Relaxed crystal structures

La2ScZr4S10 (C2/m), relaxed in r2SCAN:
{"group": "C2/m", "cell": {"a": 12.602, "b": 3.714, "c": 15.558, "beta": 93.69}, "sites": [["La", "4i", 0.5329, 0, 0.2623], ["Sc", "2a", 0, 0, 0], ["Zr", "4i", 0.2749, 0, 0.0856], ["Zr", "4i", 0.2923, 0, 0.3999], ["S", "4i", 0.2069, 0, 0.2477], ["S", "4i", 0.6281, 0, 0.0599], ["S", "4i", 0.6558, 0, 0.436], ["S", "4i", 0.9113, 0, 0.1442], ["S", "4i", 0.9242, 0, 0.3702]]}

NaLa2Zr2Ta3S10 (Cm), relaxed in r2SCAN:
{"group": "Cm", "cell": {"a": 6.052, "b": 17.218, "c": 7.464, "beta": 106.84}, "sites": [["Na", "2a", 0.1675, 0, 0.504], ["La", "4b", 0.1686, 0.3771, 0.5114], ["Ta", "2a", -0.0005, 0, -0.001], ["Ta", "4b", -0.0015, 0.1965, 0.0004], ["Zr", "4b", 0.0046, 0.3981, -0.0011], ["S", "2a", 0.7524, 0, 0.2333], ["S", "4b", 0.7548, 0.2074, 0.2171], ["S", "4b", 0.7367, 0.4019, 0.2195], ["S", "2a", 0.5935, 0, 0.766], ["S", "4b", 0.5892, 0.2102, 0.7861], ["S", "4b", 0.5907, 0.4014, 0.7823]]}

NaLa2Zr2Ta3S10 (Amm2), relaxed in r2SCAN:
{"group": "Amm2", "cell": {"a": 7.092, "b": 17.245, "c": 6.068}, "sites": [["Na", "2a", 0, 0, 0], ["La", "4d", 0, 0.1208, 0.4968], ["Zr", "4e", 0.5, 0.1016, 0.8318], ["Ta", "2b", 0.5, 0, 0.3356], ["Ta", "4e", 0.5, 0.1962, 0.3446], ["S", "4c", 0.2654, 0, 0.6578], ["S", "8f", 0.2809, 0.0986, 0.1707], ["S", "8f", 0.2836, 0.2088, 0.6756]]}

La2Th6PaS10 (C2/m), relaxed in r2SCAN:
{"group": "C2/m", "cell": {"a": 7.096, "b": 20.136, "c": 6.956, "beta": 109.41}, "sites": [["La", "4h", 0, 0.0998, 0.5], ["Th", "4h", 0, 0.301, 0.5], ["Th", "4g", 0, 0.1969, 0], ["Th", "4g", 0, 0.3994, 0], ["Pa", "2d", 0, 0.5, 0.5], ["S", "4i", 0.2601, 0, 0.7525], ["S", "8j", 0.2507, 0.096, 0.2458], ["S", "8j", 0.2519, 0.2013, 0.7527]]}

LaYZr2S6 (P21/m), relaxed in r2SCAN:
{"group": "P2_1/m", "cell": {"a": 10.894, "b": 3.828, "c": 11.009, "beta": 107.35}, "sites": [["La", "2e", 0.5527, 0.25, 0.1991], ["Zr", "2e", 0.9311, 0.25, 0.3432], ["Zr", "2e", 0.6537, 0.25, 0.5738], ["Y", "2e", 0.1766, 0.25, 1.0023], ["S", "2e", 0.4223, 0.25, 0.5933], ["S", "2e", 0.3018, 0.25, 0.2645], ["S", "2e", 0.8954, 0.25, 0.5711], ["S", "2e", 0.9864, 0.25, 0.1284], ["S", "2e", 0.2262, 0.25, 0.7575], ["S", "2e", 0.6289, 0.25, 0.9653]]}

LaYTi2S6 (P21/m), relaxed in r2SCAN:
{"group": "P2_1/m", "cell": {"a": 10.608, "b": 3.844, "c": 10.794, "beta": 108.45}, "sites": [["La", "2e", 0.5622, 0.25, 0.2099], ["Ti", "2e", 0.9462, 0.25, 0.345], ["Ti", "2e", 0.655, 0.25, 0.5838], ["Y", "2e", 0.1781, 0.25, 0.0017], ["S", "2e", 0.4209, 0.25, 0.5797], ["S", "2e", 0.3041, 0.25, 0.2688], ["S", "2e", 0.8908, 0.25, 0.5573], ["S", "2e", 0.9883, 0.25, 0.1323], ["S", "2e", 0.212, 0.25, 0.7497], ["S", "2e", 0.623, 0.25, 0.9625]]}

LaYTi2S6 (P21/m), no spin, relaxed in r2SCAN:
{"group": "P2_1/m", "cell": {"a": 10.66, "b": 3.733, "c": 10.822, "beta": 108.95}, "sites": [["La", "2e", 0.5646, 0.25, 0.2078], ["Ti", "2e", 0.9514, 0.25, 0.3582], ["Ti", "2e", 0.6523, 0.25, 0.5824], ["Y", "2e", 0.1726, 0.25, -0.0013], ["S", "2e", 0.421, 0.25, 0.581], ["S", "2e", 0.307, 0.25, 0.2667], ["S", "2e", 0.8809, 0.25, 0.5531], ["S", "2e", 0.9944, 0.25, 0.1399], ["S", "2e", 0.2071, 0.25, 0.7446], ["S", "2e", 0.6257, 0.25, 0.9645]]}

La2ScZr4S10 (C2/m), relaxed in r2SCAN:
{"group": "C2/m", "cell": {"a": 12.157, "b": 3.789, "c": 15.612, "beta": 92.66}, "sites": [["La", "4i", 0.2341, 0, 0.3547], ["Sc", "2d", 0.5, 0, 0.5], ["Zr", "4i", 0.7465, 0, 0.0883], ["Zr", "4i", 0.476, 0, 0.187], ["S", "4i", 0.3798, 0, 0.0437], ["S", "4i", 0.1216, 0, 0.1601], ["S", "4i", 0.8477, 0, 0.241], ["S", "4i", 0.5592, 0, 0.3455], ["S", "4i", 0.8596, 0, 0.4674]]}

La2LuZr4S10 (C2/m), relaxed in r2SCAN:
{"group": "C2/m", "cell": {"a": 12.245, "b": 3.807, "c": 15.676, "beta": 92.71}, "sites": [["La", "4i", 0.2347, 0, 0.35], ["Lu", "2d", 0.5, 0, 0.5], ["Zr", "4i", 0.7473, 0, 0.0876], ["Zr", "4i", 0.4773, 0, 0.1846], ["S", "4i", 0.3795, 0, 0.043], ["S", "4i", 0.1228, 0, 0.1587], ["S", "4i", 0.8503, 0, 0.2392], ["S", "4i", 0.5624, 0, 0.3419], ["S", "4i", 0.855, 0, 0.4654]]}

La2ScZr4S10 (Cm), relaxed in r2SCAN:
{"group": "Cm", "cell": {"a": 12.221, "b": 3.759, "c": 15.684, "beta": 92.99}, "sites": [["La", "2a", 0.234, 0, 0.355], ["La", "2a", 0.7643, 0, 0.6499], ["Zr", "2a", 0.4986, 0, 0.505], ["Sc", "2a", 0.7406, 0, 0.0982], ["Zr", "2a", 0.258, 0, 0.9103], ["Zr", "2a", 0.4734, 0, 0.1918], ["Zr", "2a", 0.5271, 0, 0.8193], ["S", "2a", 0.3731, 0, 0.0501], ["S", "2a", 0.6254, 0, 0.9624], ["S", "2a", 0.1182, 0, 0.1664], ["S", "2a", 0.8825, 0, 0.8448], ["S", "2a", 0.846, 0, 0.2464], ["S", "2a", 0.1535, 0, 0.7611], ["S", "2a", 0.5554, 0, 0.3514], ["S", "2a", 0.4427, 0, 0.6582], ["S", "2a", 0.8558, 0, 0.4707], ["S", "2a", 0.1417, 0, 0.537]]}

LaScZr2S6 (C2/m), relaxed in r2SCAN:
{"group": "C2/m", "cell": {"a": 12.213, "b": 3.785, "c": 20.35, "beta": 111.73}, "sites": [["La", "4i", 0.1724, 0, 0.3825], ["Sc", "2d", 0.5, 0, 0.5], ["Sc", "2a", 0, 0, 0], ["Zr", "4i", 0.5425, 0, 0.1615], ["Zr", "4i", 0.3391, 0, 0.2437], ["S", "4i", 0.3957, 0, 0.0412], ["S", "4i", 0.1637, 0, 0.1255], ["S", "4i", 0.9532, 0, 0.2126], ["S", "4i", 0.7255, 0, 0.2851], ["S", "4i", 0.4896, 0, 0.3721], ["S", "4i", 0.8452, 0, 0.4729]]}

La2LuZr5S11 (Cm), relaxed in r2SCAN:
{"group": "Cm", "cell": {"a": 12.298, "b": 3.81, "c": 17.637, "beta": 102.95}, "sites": [["La", "2a", 0.078, 0, 0.41], ["La", "2a", 0.675, 0, 0.6773], ["Lu", "2a", 0.3764, 0, 0.5415], ["Zr", "2a", 0.7619, 0, 0.0854], ["Zr", "2a", 0.4919, 0, 0.168], ["Zr", "2a", 0.2793, 0, 0.2532], ["Zr", "2a", 0.2317, 0, 0.9139], ["Zr", "2a", 0.468, 0, 0.8279], ["S", "2a", 0.3769, 0, 0.0351], ["S", "2a", 0.1299, 0, 0.1264], ["S", "2a", 0.9015, 0, 0.2249], ["S", "2a", 0.6529, 0, 0.3001], ["S", "2a", 0.4004, 0, 0.3974], ["S", "2a", 0.7236, 0, 0.5113], ["S", "2a", 0.6091, 0, 0.9565], ["S", "2a", 0.8355, 0, 0.8536], ["S", "2a", 0.0871, 0, 0.7789], ["S", "2a", 0.3508, 0, 0.6861], ["S", "2a", 0.0287, 0, 0.5738]]}

La2LuZr4S10 (Cmcm), relaxed in r2SCAN:
{"group": "Cmcm", "cell": {"a": 3.766, "b": 12.137, "c": 31.607}, "sites": [["La", "8f", 0, 0.3724, 0.1103], ["Lu", "4c", 0, 0.8689, 0.25], ["Zr", "8f", 0, 0.1294, 0.0229], ["Zr", "8f", 0, 0.1156, 0.1778], ["S", "4b", 0, 0.5, 0], ["S", "8f", 0, 0.7699, 0.0495], ["S", "8f", 0, 0.0556, 0.1011], ["S", "8f", 0, 0.7598, 0.1638], ["S", "8f", 0, 0.4759, 0.1979], ["S", "4c", 0, 0.2131, 0.25]]}

La2LuZr4S10 (Cm), relaxed in r2SCAN:
{"group": "Cm", "cell": {"a": 12.349, "b": 3.774, "c": 15.67, "beta": 92.4}, "sites": [["La", "2a", 0.235, 0, 0.355], ["La", "2a", 0.7625, 0, 0.6497], ["Zr", "2a", 0.4983, 0, 0.5029], ["Zr", "2a", 0.7408, 0, 0.0861], ["Zr", "2a", 0.2474, 0, 0.9078], ["Lu", "2a", 0.479, 0, 0.1894], ["Zr", "2a", 0.524, 0, 0.8162], ["S", "2a", 0.3728, 0, 0.043], ["S", "2a", 0.6169, 0, 0.958], ["S", "2a", 0.1239, 0, 0.1621], ["S", "2a", 0.8742, 0, 0.8376], ["S", "2a", 0.8438, 0, 0.2409], ["S", "2a", 0.1471, 0, 0.7575], ["S", "2a", 0.5601, 0, 0.3506], ["S", "2a", 0.4386, 0, 0.6549], ["S", "2a", 0.8575, 0, 0.4679], ["S", "2a", 0.1405, 0, 0.5357]]}
